Relaxed surfaces of YCoGe2 (Cmcm)

Miller indices refer to the conventional cell with roughly a = 4.1 Å, b = 16.4 Å, c = 4.1 Å. A slab's termination, or an adsorbate's site, needn't be the most stable one. Unless it was free, the lattice is the bulk crystal's, which may come from another functional.

A (131) slab (6 Co, 12 Ge and 6 Y atoms), relaxed in RPBE:
24
Lattice="5.9289 0 0 1.516 9.455 0 0 0 22.0656" pbc="T T F"
Co 5.165 4.114 8.049
Ge 6.799 8.277 8.181
Ge 0.903 2.534 8.295
Ge 3.445 2.606 8.334
Ge 5.054 6.396 8.352
Y 2.094 5.379 8.471
Y 3.735 9.234 8.765
Co 5.126 1.009 8.992
Co 2.167 2.903 10.436
Y 5.115 4.034 10.74
Ge 3.792 6.923 10.672
Ge 0.593 1.241 11.029
Ge 3.775 1.244 11.037
Y 6.698 7.906 11.326
Ge 2.092 5.016 11.394
Co 3.717 9.036 11.63
Co 5.171 1.475 13.074
Y 2.149 2.705 13.301
Y 3.79 6.561 13.595
Ge 6.759 5.543 13.714
Ge 2.438 9.334 13.732
Ge 4.981 9.405 13.77
Ge 5.013 3.663 13.885
Co 6.648 7.826 14.016

A (131) slab with H added as an adsorbate (6 Co, 12 Ge, 1 H and 6 Y atoms), relaxed in RPBE with the first 13 atoms held:
25
Lattice="5.9289 0 0 1.516 9.455 0 0 0 22.0656" pbc="T T F"
Co 5.165 4.114 6.799
Ge 6.799 8.277 6.931
Ge 0.903 2.534 7.045
Ge 3.445 2.606 7.084
Ge 5.054 6.396 7.102
Y 2.094 5.379 7.221
Y 3.735 9.234 7.515
Co 5.126 1.009 7.742
Co 2.167 2.903 9.186
Ge 3.792 6.923 9.422
Y 5.115 4.034 9.49
Ge 0.593 1.241 9.779
Ge 3.775 1.244 9.787
Ge 2.09 5.029 10.128
Y 6.702 7.911 10.055
Co 3.702 9.022 10.397
Co 5.181 1.607 11.768
Y 2.121 2.716 12.061
Ge 3.515 0.014 12.36
Ge 0.893 5.546 12.44
Y 3.811 6.618 12.409
Ge 2.329 9.335 12.478
Ge 5.005 3.738 12.664
Co 6.497 7.772 12.961
H 5.373 7.279 13.926

A (131) slab with H added as an adsorbate (6 Co, 12 Ge, 1 H and 6 Y atoms), relaxed in RPBE with the first 13 atoms held:
25
Lattice="5.9289 0 0 1.516 9.455 0 0 0 22.0656" pbc="T T F"
Co 5.165 4.114 6.799
Ge 6.799 8.277 6.931
Ge 0.903 2.534 7.045
Ge 3.445 2.606 7.084
Ge 5.054 6.396 7.102
Y 2.094 5.379 7.221
Y 3.735 9.234 7.515
Co 5.126 1.009 7.742
Co 2.167 2.903 9.186
Ge 3.792 6.923 9.422
Y 5.115 4.034 9.49
Ge 0.593 1.241 9.779
Ge 3.775 1.244 9.787
Y 6.686 7.911 10.079
Ge 2.1 5.014 10.152
Co 3.724 9.034 10.38
Co 5.238 1.51 11.913
Y 2.134 2.697 12.028
Y 3.814 6.559 12.362
Ge 2.437 9.231 12.415
Ge 4.982 9.434 12.541
Ge 4.905 3.764 12.581
Ge 6.804 5.529 12.556
Co 6.601 7.812 12.774
H 5.976 2.164 13.134
